Relaxed surfaces of NTi2Ge2 (P63/mmc)

Miller indices refer to the conventional cell with roughly a = 3.0 Å, c = 17.8 Å. A slab's termination, or an adsorbate's site, needn't be the most stable one. Unless it was free, the lattice is the bulk crystal's, which may come from another functional.

A (10-10) slab (16 Ge, 8 N and 16 Ti atoms), relaxed in r2SCAN:
40
Lattice="3.0346 0 0 0 17.4718 0 0 0 26.088" pbc="T T F"
Ge 1.517 11.874 7.394
Ge 1.517 14.333 7.394
Ti 0 9.99 8.402
Ti 0 16.218 8.402
N 1.517 8.791 9.084
N 1.517 17.416 9.084
Ti 0 1.064 9.945
Ti 0 7.672 9.945
Ge 0 11.911 10.084
Ge 0 14.297 10.084
Ge 1.517 3.136 10.529
Ge 1.517 5.599 10.529
Ti 1.517 9.913 10.937
Ti 1.517 16.295 10.937
N 0 8.739 11.745
N 0 17.469 11.745
Ti 1.517 1.166 12.58
Ti 1.517 7.569 12.58
Ge 1.517 11.891 12.733
Ge 1.517 14.317 12.733
Ge 0 3.155 13.355
Ge 0 5.581 13.355
Ti 0 9.902 13.508
Ti 0 16.305 13.508
N 1.517 0.003 14.343
N 1.517 8.733 14.343
Ti 0 1.177 15.151
Ti 0 7.559 15.151
Ge 0 11.872 15.559
Ge 0 14.335 15.559
Ge 1.517 3.175 16.004
Ge 1.517 5.561 16.004
Ti 1.517 9.8 16.143
Ti 1.517 16.408 16.143
N 0 0.055 17.004
N 0 8.681 17.004
Ti 1.517 1.254 17.686
Ti 1.517 7.482 17.686
Ge 0 3.139 18.694
Ge 0 5.597 18.694

A (0001) slab (4 Ge, 2 N and 4 Ti atoms), relaxed in r2SCAN:
10
Lattice="3.0346 0 0 -1.5173 2.628 0 0 0 29.7421" pbc="T T F"
Ge 1.517 0.876 7.121
Ti 0 1.752 9.357
N 0 0 10.491
Ti 1.517 0.876 11.668
Ge 0 1.752 13.656
Ge 0 1.752 16.086
Ti 1.517 0.876 18.074
N 0 0 19.252
Ti 0 1.752 20.385
Ge 1.517 0.876 22.621

A (1 0 -1 16) slab (44 Ge, 22 N and 44 Ti atoms), relaxed in r2SCAN with the first 70 atoms held:
110
Lattice="3.0346 0 0 0 45.5335 0 0 0 30.6075" pbc="T T F"
Ge 0 16.936 11.72
Ti 0 28.299 11.672
N 0 1.85 11.942
N 0 24.617 11.942
Ti 0 20.935 12.213
Ti 0 3.915 12.344
Ge 0 38.085 12.392
Ge 1.517 8.723 12.501
Ti 1.517 42.893 12.549
Ge 1.517 14.509 12.728
Ti 1.517 25.872 12.68
N 1.517 22.19 12.951
N 1.517 44.957 12.951
Ti 1.517 18.508 13.221
Ge 1.517 29.872 13.174
Ti 1.517 1.488 13.353
Ge 1.517 35.658 13.4
Ge 0 6.296 13.51
Ti 0 40.466 13.557
Ge 0 12.082 13.737
Ti 0 23.446 13.689
N 0 19.764 13.959
N 0 42.53 13.959
Ti 0 16.081 14.23
Ge 0 27.445 14.182
Ge 0 33.231 14.409
Ti 0 44.594 14.361
Ge 1.517 3.869 14.518
Ti 1.517 38.039 14.566
Ge 1.517 9.655 14.745
Ti 1.517 21.019 14.697
N 1.517 17.337 14.968
N 1.517 40.103 14.968
Ti 1.517 13.655 15.238
Ge 1.517 25.018 15.19
Ge 1.517 30.804 15.417
Ti 1.517 42.168 15.369
Ge 0 1.442 15.526
Ti 0 35.612 15.574
Ti 0 18.592 15.705
Ge 0 7.228 15.753
N 0 14.91 15.976
N 0 37.677 15.976
Ti 0 11.228 16.247
Ge 0 22.591 16.199
Ge 0 28.377 16.426
Ti 0 39.741 16.378
Ge 1.517 44.549 16.535
Ti 1.517 33.186 16.583
Ti 1.517 16.165 16.714
Ge 1.517 4.802 16.762
N 1.517 12.483 16.984
N 1.517 35.25 16.984
Ge 1.517 20.164 17.207
Ti 1.517 8.801 17.255
Ge 1.517 25.95 17.434
Ti 1.517 37.314 17.386
Ge 0 42.122 17.543
Ti 0 30.759 17.591
Ti 0 13.738 17.722
Ge 0 2.375 17.77
N 0 10.056 17.993
N 0 32.823 17.993
Ge 0 17.738 18.216
Ti 0 6.374 18.263
Ti 0 34.887 18.395
Ti 1.517 28.332 18.599
Ge 1.517 39.695 18.552
Ti 1.517 11.311 18.731
Ge 1.517 45.481 18.778
Ge 1.517 4.388 7.231
Ge 0 2.233 8.107
Ti 1.517 6.633 8.543
Ge 1.517 24.146 8.684
Ge 1.517 45.104 9.224
Ge 0 21.914 9.376
Ti 0 4.518 9.611
N 0 6.644 9.849
Ge 0 42.877 10.172
Ti 0 25.842 10.293
Ti 1.517 2.14 10.536
Ge 1.517 19.129 10.527
N 1.517 27.147 10.875
N 1.517 4.215 10.969
Ge 1.517 40.384 11.105
Ti 1.517 6.346 11.252
Ti 1.517 23.387 11.275
Ti 0 45.32 11.585
N 1.517 7.663 19.012
N 1.517 30.444 18.953
Ti 1.517 3.996 19.229
Ti 1.517 32.512 19.396
Ge 1.517 15.447 19.494
Ti 0 8.912 19.774
Ge 0 37.328 19.856
N 0 5.218 19.994
N 0 28.009 20.017
Ti 0 1.638 20.188
Ti 0 30.122 20.303
Ge 0 12.938 20.451
Ti 1.517 6.459 20.674
Ge 1.517 35.055 20.724
N 1.517 2.741 21.03
Ti 1.517 27.99 21.32
Ge 1.517 10.704 21.393
Ti 0 4.023 21.643
Ge 0 32.395 21.816
Ge 0 7.893 22.612
Ge 1.517 30.224 22.673
Ge 1.517 5.676 23.266

A (20-21) slab (32 Ge, 16 N and 32 Ti atoms), relaxed in r2SCAN with the first 36 atoms held:
80
Lattice="3.0346 0 0 1.5173 35.0422 0 0 0 26.9986" pbc="T T F"
Ti 1.517 33.357 11.281
Ge 1.517 11.396 11.386
Ge 3.035 2.619 11.605
Ge 1.517 13.818 11.568
N 3.035 25.74 11.587
Ge 3.035 5.041 11.787
Ti 1.517 18.122 11.892
Ti 3.035 9.345 12.11
N 3.035 34.451 12.242
Ti 1.517 24.514 12.373
Ti 3.035 15.737 12.591
Ge 1.517 28.818 12.697
N 1.517 8.12 12.897
Ge 3.035 20.041 12.915
Ge 1.517 31.241 12.879
Ge 3.035 22.464 13.097
Ti 3.035 0.503 13.202
Ti 3.035 26.768 13.421
N 1.517 16.831 13.552
Ti 3.035 6.895 13.683
Ti 3.035 33.16 13.902
Ge 3.035 11.199 14.007
Ge 1.517 2.422 14.225
Ge 3.035 13.621 14.189
N 1.517 25.543 14.207
Ge 1.517 4.844 14.407
Ti 3.035 17.925 14.513
Ti 1.517 9.148 14.731
N 1.517 34.254 14.862
Ti 3.035 24.317 14.993
Ti 1.517 15.54 15.212
Ge 3.035 28.621 15.317
N 3.035 7.923 15.517
Ge 1.517 19.844 15.535
Ge 3.035 31.044 15.499
Ge 1.517 22.267 15.718
Ge 1.517 29.214 7.472
Ti 3.035 16.137 7.591
Ge 1.517 31.69 7.644
N 1.517 17.241 8.308
Ti 3.035 27.236 8.337
Ge 3.035 11.454 8.747
Ge 3.035 13.901 8.653
Ti 3.035 33.525 8.793
N 1.517 25.983 8.931
Ti 3.035 18.262 9.295
Ti 1.517 9.521 9.631
N 1.517 34.686 9.579
Ti 3.035 24.811 9.724
Ti 1.517 15.867 10
Ge 1.517 20.269 10.057
Ge 3.035 29.04 10.115
N 3.035 8.263 10.247
Ge 1.517 22.711 10.211
Ge 3.035 31.432 10.262
Ti 1.517 0.648 10.578
N 3.035 17.019 10.943
Ti 1.517 26.972 10.859
Ti 1.517 7.127 11.08
Ti 1.517 0.302 15.767
Ti 1.517 26.516 16.042
Ti 1.517 6.689 16.243
N 3.035 16.614 16.181
Ti 1.517 33.015 16.519
Ge 1.517 13.378 16.704
Ge 3.035 2.226 16.816
Ge 1.517 10.936 16.846
N 3.035 25.371 16.879
Ge 3.035 4.618 16.984
Ti 1.517 17.736 16.986
Ti 3.035 8.84 17.376
Ti 1.517 24.103 17.484
N 3.035 34.029 17.501
Ge 3.035 19.601 18.122
N 1.517 7.677 18.175
Ti 3.035 0.145 18.281
Ge 3.035 22.092 18.329
Ti 3.035 6.421 18.764
Ge 1.517 1.97 19.438
Ge 1.517 4.442 19.625

A (1 0 -1 14) slab (40 Ge, 20 N and 40 Ti atoms), relaxed in r2SCAN with the first 63 atoms held:
100
Lattice="3.0346 0 0 0 40.7298 0 0 0 30.5425" pbc="T T F"
Ti 0 0.665 11.778
Ge 1.517 36.585 11.859
N 0 2.747 12.077
N 1.517 23.112 12.077
Ge 1.517 15.429 12.235
Ge 1.517 9.639 12.295
Ti 0 4.828 12.376
Ti 1.517 19.448 12.53
Ti 0 24.402 12.752
Ti 1.517 39.021 12.905
Ge 0 28.421 13.047
Ge 0 34.211 12.987
N 1.517 0.373 13.204
N 0 20.738 13.204
Ge 0 7.265 13.422
Ge 0 13.055 13.362
Ti 1.517 2.455 13.504
Ti 0 17.074 13.657
Ti 1.517 22.028 13.879
Ti 0 36.647 14.033
Ge 1.517 31.837 14.114
Ge 1.517 26.047 14.174
N 1.517 18.364 14.332
N 0 38.729 14.332
Ge 1.517 4.891 14.55
Ge 1.517 10.681 14.49
Ti 0 0.081 14.631
Ti 1.517 14.7 14.784
Ti 0 19.654 15.007
Ge 0 29.463 15.241
Ti 1.517 34.273 15.16
Ge 0 23.673 15.301
N 0 15.99 15.459
N 1.517 36.355 15.459
Ge 0 8.307 15.617
Ge 0 2.517 15.677
Ti 1.517 38.436 15.758
Ti 0 12.326 15.912
Ti 1.517 17.28 16.134
Ti 0 31.9 16.287
Ge 1.517 21.299 16.429
Ge 1.517 27.089 16.369
N 1.517 13.616 16.586
N 0 33.981 16.586
Ge 1.517 5.933 16.744
Ge 1.517 0.143 16.804
Ti 0 36.063 16.885
Ti 1.517 9.952 17.039
Ti 0 14.906 17.261
Ti 1.517 29.526 17.415
Ge 0 24.715 17.496
Ge 0 18.925 17.556
N 0 11.242 17.714
N 1.517 31.607 17.714
Ge 0 3.559 17.872
Ge 0 38.499 17.932
Ti 1.517 33.689 18.013
Ti 0 7.578 18.166
Ti 1.517 12.532 18.389
Ti 0 27.152 18.542
Ge 1.517 16.551 18.683
N 1.517 8.868 18.841
N 0 29.233 18.841
Ge 1.517 5.03 7.25
Ge 0 2.926 8.244
Ti 1.517 7.35 8.44
Ge 0 22.445 8.839
Ge 1.517 0.377 9.459
Ti 0 5.298 9.615
N 0 7.431 9.744
Ge 1.517 20.268 9.665
Ti 1.517 24.219 10.36
Ge 0 38.873 10.426
Ti 1.517 2.98 10.664
Ge 0 17.554 10.93
N 0 25.542 10.893
N 1.517 5.068 10.988
Ti 1.517 7.206 11.162
Ti 0 21.843 11.472
Ti 1.517 26.684 11.683
Ge 1.517 1.222 19.05
Ti 0 31.343 19.135
Ti 1.517 5.253 19.253
Ge 1.517 36.182 19.355
Ti 0 10.17 19.535
N 0 6.511 19.958
N 1.517 26.879 19.975
Ge 0 14.228 20.142
Ti 1.517 28.996 20.184
Ti 0 2.968 20.342
Ge 0 33.94 20.331
Ti 1.517 7.781 20.581
Ge 1.517 11.977 21.048
N 1.517 4.109 21.128
Ti 0 26.896 21.279
Ge 1.517 31.345 21.583
Ti 0 5.414 21.674
Ge 0 9.32 22.454
Ge 0 29.19 22.539
Ge 1.517 7.131 23.215

A (1 0 -1 13) slab (36 Ge, 18 N and 36 Ti atoms), relaxed in r2SCAN with the first 58 atoms held:
90
Lattice="3.0346 0 0 1.5173 38.3724 0 0 0 30.4856" pbc="T T F"
Ti 3.035 1.186 11.914
Ge 1.517 15.957 11.937
Ti 1.517 19.983 12.113
Ge 3.035 34.753 12.136
N 3.035 3.276 12.152
Ge 1.517 10.171 12.167
Ti 3.035 24.941 12.19
Ti 3.035 5.365 12.389
N 3.035 21.292 12.75
Ge 3.035 13.617 13.133
Ti 3.035 37.219 13.11
N 1.517 0.936 13.348
Ti 3.035 17.643 13.31
Ge 1.517 32.413 13.333
Ge 3.035 7.831 13.363
Ti 1.517 22.601 13.387
Ti 1.517 3.025 13.586
Ge 1.517 26.627 13.563
N 1.517 18.952 13.946
Ge 1.517 11.277 14.33
Ti 1.517 34.879 14.307
Ti 1.517 15.303 14.506
Ge 3.035 30.073 14.53
N 1.517 36.969 14.545
Ge 1.517 5.491 14.56
Ti 3.035 20.262 14.583
Ti 3.035 0.686 14.783
Ge 3.035 24.288 14.76
N 3.035 16.612 15.143
Ge 3.035 8.937 15.527
Ti 3.035 32.539 15.504
Ti 3.035 12.963 15.703
Ge 1.517 27.734 15.726
N 3.035 34.629 15.741
Ge 3.035 3.152 15.757
Ti 1.517 17.922 15.78
Ge 1.517 21.948 15.956
Ti 3.035 36.718 15.979
N 1.517 14.273 16.34
Ge 1.517 6.598 16.723
Ti 1.517 30.2 16.7
Ti 1.517 10.623 16.9
Ge 3.035 25.394 16.923
N 1.517 32.289 16.938
Ge 1.517 0.812 16.953
Ti 3.035 15.582 16.976
Ge 3.035 19.608 17.153
Ti 1.517 34.378 17.176
N 3.035 11.933 17.536
Ge 3.035 4.258 17.92
Ti 3.035 27.86 17.897
Ti 3.035 8.284 18.096
N 3.035 29.949 18.135
Ge 1.517 36.844 18.15
Ti 1.517 13.242 18.173
Ge 1.517 17.268 18.349
Ti 3.035 32.039 18.372
N 1.517 9.593 18.733
Ge 1.517 5.42 7.259
Ge 3.035 3.34 8.312
Ti 1.517 7.771 8.382
Ge 1.517 20.637 9.505
Ge 1.517 0.838 9.603
Ti 3.035 5.752 9.615
N 3.035 7.89 9.683
Ge 3.035 18.393 10.281
Ge 1.517 36.999 10.637
Ti 1.517 3.466 10.732
N 1.517 5.564 10.995
Ti 3.035 22.395 11.006
Ti 1.517 7.705 11.107
N 1.517 23.73 11.492
Ge 1.517 1.96 19.164
Ti 1.517 5.992 19.251
N 1.517 27.619 19.337
Ti 3.035 10.915 19.389
Ti 1.517 29.742 19.487
Ge 3.035 34.689 19.553
N 3.035 7.27 19.919
Ge 3.035 14.995 19.872
Ti 3.035 3.74 20.407
Ti 1.517 8.558 20.503
Ti 3.035 27.679 20.638
Ge 1.517 12.765 20.844
Ge 1.517 32.13 20.796
N 1.517 4.904 21.158
Ti 3.035 6.225 21.667
Ge 3.035 29.999 21.837
Ge 3.035 10.154 22.326
Ge 1.517 7.987 23.153

A (10-18) slab (28 Ge, 14 N and 28 Ti atoms), relaxed in r2SCAN with the first 47 atoms held:
70
Lattice="3.0346 0 0 0 27.3363 0 0 0 31.3077" pbc="T T F"
Ti 1.517 19.376 12.24
Ti 0 9.215 12.349
Ge 0 2.414 12.389
N 0 7.125 12.574
N 0 20.793 12.574
Ti 0 5.034 12.8
Ge 0 11.835 12.76
Ge 1.517 15.409 12.949
Ti 1.517 22.21 12.909
Ti 0 17.355 13.92
Ge 0 24.155 13.88
Ti 1.517 7.194 14.029
Ge 1.517 0.393 14.069
N 1.517 5.103 14.254
N 1.517 18.772 14.254
Ge 1.517 9.814 14.44
Ti 1.517 3.013 14.479
Ge 0 13.388 14.629
Ti 0 20.189 14.589
Ti 1.517 15.333 15.599
Ge 1.517 22.134 15.559
Ti 0 5.173 15.708
Ge 0 25.708 15.748
N 0 3.082 15.934
N 0 16.75 15.934
Ge 0 7.792 16.119
Ti 0 0.991 16.159
Ge 1.517 11.366 16.308
Ti 1.517 18.167 16.268
Ge 0 20.113 17.239
Ti 0 13.312 17.279
Ti 1.517 3.152 17.388
Ge 1.517 23.687 17.428
N 1.517 1.061 17.613
N 1.517 14.729 17.613
Ge 1.517 5.771 17.799
Ti 1.517 26.307 17.839
Ti 0 16.146 17.948
Ge 0 9.345 17.988
Ge 1.517 18.092 18.919
Ti 1.517 11.291 18.959
Ti 0 1.131 19.068
N 0 12.708 19.293
N 0 26.376 19.293
Ge 0 3.75 19.479
Ti 1.517 14.125 19.628
Ge 1.517 7.324 19.668
Ge 1.517 8.118 7.33
Ti 1.517 10.658 7.908
Ge 0 6.331 8.824
N 0 11.062 9.152
Ti 0 8.964 9.557
Ge 1.517 4.108 10.576
Ti 1.517 11.192 10.583
N 1.517 9.085 10.945
Ge 1.517 13.813 11.088
Ti 1.517 6.981 11.151
Ge 0 17.362 11.173
Ti 0 9.312 20.587
Ti 1.517 26.662 20.562
Ge 0 16.414 20.691
N 1.517 10.705 20.956
Ti 0 12.09 21.242
Ge 1.517 1.804 21.337
Ge 0 5.372 21.367
Ti 1.517 7.382 22.209
Ge 1.517 14.061 22.602
N 0 8.679 22.691
Ti 1.517 10.083 22.891
Ge 0 12.157 23.941

A (10-15) slab (40 Ge, 20 N and 40 Ti atoms), relaxed in r2SCAN:
100
Lattice="6.0691 0 0 1.5173 21.8614 0 0 0 25.2016" pbc="T T F"
N 1.502 21.523 7.465
Ge 3.207 6.625 7.728
Ge 5.941 6.641 7.716
Ge 3.243 17.432 7.83
Ge 5.945 17.439 7.809
Ti 1.519 19.713 8.127
Ti 4.55 19.722 8.243
Ge 1.778 2.907 8.337
Ge 4.377 2.974 8.443
N 3.042 10.176 8.44
N 6.089 10.177 8.433
Ti 1.434 0.259 8.545
Ti 4.618 0.257 8.547
Ti 1.529 8.745 8.524
Ti 4.561 8.797 8.531
Ti 1.531 11.529 8.598
Ti 4.566 11.546 8.569
Ge 6.103 13.648 8.831
Ge 3.062 13.651 8.822
Ge 1.503 5.285 9.235
N 3.027 20.297 9.493
N 6.07 20.3 9.495
Ge 4.594 4.955 9.957
Ge 3.079 15.801 10.004
Ge 6.074 15.802 10.008
Ge 3.035 1.602 10.349
Ti 3.032 18.382 10.286
Ti 6.064 18.382 10.281
Ge 6.064 1.539 10.38
Ti 3.047 7.107 10.52
Ti 6.067 7.132 10.529
N 1.523 8.559 10.558
N 4.556 8.562 10.562
Ti 3.045 9.996 10.627
Ti 6.065 10.008 10.617
Ti 1.513 20.72 10.858
Ti 4.546 20.775 10.852
Ge 4.527 12.168 11.046
Ge 1.52 12.136 11.103
N 1.514 18.763 11.638
N 4.547 18.771 11.626
Ge 6.141 3.461 11.921
Ge 2.942 3.43 11.984
Ti 1.518 16.708 12.144
Ti 4.56 16.709 12.153
Ge 1.541 14.101 12.444
Ge 4.537 14.091 12.45
Ti 1.517 5.53 12.579
Ti 4.548 5.506 12.551
N 3.037 6.98 12.601
N 6.067 6.983 12.601
Ti 1.518 8.434 12.622
Ti 4.556 8.457 12.65
Ge 3.011 21.724 12.757
Ge 6.084 21.734 12.752
Ti 6.061 19.116 13.049
Ti 3.034 19.117 13.057
Ge 6.162 10.533 13.217
Ge 2.962 10.502 13.281
N 3.038 17.062 13.564
N 6.074 17.054 13.575
Ge 1.515 1.827 14.099
Ge 4.577 1.795 14.156
Ti 6.075 15.05 14.349
Ti 3.039 15.105 14.344
Ti 3.038 3.956 14.585
Ti 6.059 3.967 14.574
N 1.512 5.404 14.644
N 4.548 5.401 14.639
Ti 3.037 6.832 14.672
Ti 6.057 6.857 14.682
Ge 3.039 12.424 14.822
Ge 6.069 12.361 14.853
Ti 1.52 17.443 14.916
Ti 4.557 17.443 14.921
Ge 4.509 9.009 15.244
Ge 1.473 20.024 15.198
Ge 4.547 20.023 15.194
N 1.524 15.528 15.708
N 4.551 15.525 15.706
Ge 1.531 8.678 15.966
Ge 3 0.315 16.371
Ge 6.042 0.312 16.38
Ti 1.503 2.434 16.603
Ti 4.538 2.417 16.632
Ti 1.506 5.218 16.678
Ti 4.543 5.166 16.671
Ti 1.6 13.705 16.656
Ti 4.485 13.707 16.655
N 3.015 3.786 16.769
N 6.061 3.788 16.761
Ge 4.727 10.989 16.759
Ge 1.257 11.057 16.865
Ti 6.07 16.103 16.959
Ti 3.033 16.112 17.074
Ge 1.309 18.393 17.371
Ge 4.676 18.385 17.393
Ge 3.163 7.323 17.485
Ge 5.897 7.338 17.473
N 3.05 14.302 17.736

A (10-16) slab (24 Ge, 12 N and 24 Ti atoms), relaxed in r2SCAN with the first 37 atoms held:
60
Lattice="3.0346 0 0 0 23.5349 0 0 0 30.6309" pbc="T T F"
Ge 1.517 17.702 11.902
Ti 0 11.486 12.193
Ge 0 14.138 12.225
Ti 0 19.766 12.585
N 0 9.449 12.714
N 1.517 21.217 12.714
Ti 0 22.667 12.843
Ge 0 4.761 13.203
Ti 0 7.412 13.236
Ge 1.517 1.196 13.526
Ge 0 15.941 13.853
Ti 1.517 9.726 14.144
Ge 1.517 12.377 14.176
Ti 1.517 18.006 14.536
N 1.517 7.688 14.665
N 0 19.456 14.665
Ti 1.517 20.906 14.794
Ge 1.517 3 15.154
Ti 1.517 5.651 15.187
Ge 0 22.971 15.477
Ge 1.517 14.181 15.804
Ti 0 7.965 16.095
Ge 0 10.616 16.127
Ti 0 16.245 16.487
N 0 5.928 16.616
N 1.517 17.695 16.616
Ti 0 19.145 16.745
Ge 0 1.239 17.105
Ti 0 3.891 17.138
Ge 1.517 21.21 17.428
Ge 0 12.42 17.755
Ti 1.517 6.204 18.046
Ge 1.517 8.855 18.078
Ti 1.517 14.484 18.438
N 1.517 4.167 18.567
N 0 15.934 18.567
Ti 1.517 17.385 18.696
Ge 1.517 9.668 7.382
Ti 1.517 12.261 7.579
N 0 12.836 8.755
Ge 0 8.112 9.135
Ti 0 10.826 9.464
Ti 1.517 13.176 10.151
Ge 1.517 15.791 10.375
N 1.517 11.147 10.818
Ge 1.517 6.212 11.149
Ti 1.517 9.105 11.331
Ge 0 19.723 19.445
Ge 1.517 10.633 19.708
Ti 0 4.538 19.807
Ge 0 6.965 20.322
Ti 0 12.759 20.325
N 1.517 14.191 20.496
Ti 0 15.606 20.585
Ge 0 8.994 21.723
Ge 1.517 17.765 21.656
Ti 1.517 11.087 22.213
N 0 12.442 22.502
Ti 1.517 13.853 22.5
Ge 0 16.051 23.244

A (10-14) slab (20 Ge, 10 N and 20 Ti atoms), relaxed in r2SCAN with the first 20 atoms held:
50
Lattice="3.0346 0 0 0 20.3903 0 0 0 27.4605" pbc="T T F"
Ge 1.517 15.415 11.827
Ti 0 10.362 11.854
Ge 0 7.753 12.329
Ti 1.517 12.806 12.302
Ti 0 2.159 13.053
Ge 1.517 17.497 13.08
N 1.517 0.711 13.204
N 1.517 10.906 13.204
Ge 1.517 4.316 13.328
Ti 0 19.653 13.355
Ti 1.517 9.007 14.106
Ge 0 14.06 14.079
Ge 1.517 6.398 14.581
Ti 0 11.451 14.554
Ti 1.517 0.805 15.305
Ge 0 16.142 15.331
N 0 9.552 15.456
N 0 19.747 15.456
Ge 0 2.961 15.58
Ti 1.517 18.299 15.607
Ti 0 12.791 7.592
Ge 0 10.219 7.844
N 1.517 13.542 8.658
Ti 1.517 11.685 9.712
Ge 0 16.736 9.687
Ge 1.517 8.944 9.835
Ti 0 14.121 9.967
Ge 0 18.987 10.654
N 0 2.092 10.895
Ti 1.517 3.473 10.913
N 0 12.253 10.99
Ti 1.517 0.695 11.118
Ge 0 5.624 11.075
Ti 0 7.701 16.419
Ge 1.517 12.689 16.383
Ge 0 5.076 16.812
Ti 1.517 10.175 16.8
Ti 0 19.845 17.504
Ge 1.517 14.793 17.572
N 1.517 8.234 17.725
N 1.517 18.434 17.68
Ti 0 16.988 17.788
Ge 1.517 1.753 18.166
Ti 0 8.872 18.871
Ge 0 11.345 18.892
Ti 1.517 18.499 19.706
Ge 0 13.599 19.864
Ti 1.517 15.735 19.958
N 0 17.112 19.985
Ge 0 0.389 20.07

A (10-15) slab (20 Ge, 10 N and 20 Ti atoms), relaxed in r2SCAN with the first 26 atoms held:
50
Lattice="3.0346 0 0 1.5173 21.8614 0 0 0 28.1459" pbc="T T F"
Ge 3.035 6.178 11.755
Ti 3.035 0.54 11.899
Ti 1.517 19.489 11.901
N 3.035 20.945 11.9
Ge 1.517 13.851 12.045
Ti 1.517 11.207 12.249
Ge 1.517 2.657 12.395
N 1.517 9.225 12.95
Ge 1.517 15.793 13.505
Ti 1.517 7.242 13.651
Ge 1.517 4.599 13.855
Ti 3.035 17.91 14.001
N 1.517 19.366 14
Ti 3.035 20.822 13.999
Ge 3.035 12.271 14.145
Ti 3.035 9.628 14.349
Ge 3.035 1.077 14.495
N 3.035 7.645 15.05
Ge 3.035 14.213 15.605
Ti 3.035 5.663 15.751
Ge 3.035 3.019 15.955
Ti 1.517 16.33 16.101
N 3.035 17.786 16.1
Ti 1.517 19.242 16.099
Ge 1.517 10.692 16.245
Ti 1.517 8.048 16.449
Ge 3.035 9.041 7.594
Ti 3.035 11.637 7.564
N 1.517 12.281 8.699
Ge 1.517 7.575 9.452
Ti 1.517 10.334 9.57
Ge 3.035 15.351 10.031
Ti 3.035 12.736 10.061
N 3.035 10.782 10.892
Ge 3.035 17.481 11.225
Ti 3.035 8.818 11.591
Ge 3.035 21.547 16.733
N 1.517 6.03 17.129
Ge 1.517 12.619 17.698
Ti 3.035 14.784 18.136
Ti 3.035 17.657 18.139
N 1.517 16.234 18.174
Ti 3.035 6.545 18.336
Ge 3.035 9.014 18.642
Ge 1.517 19.893 18.989
Ge 3.035 11.173 19.843
Ti 1.517 13.304 20.163
Ti 1.517 16.086 20.195
N 3.035 14.674 20.333
Ge 3.035 18.341 20.763
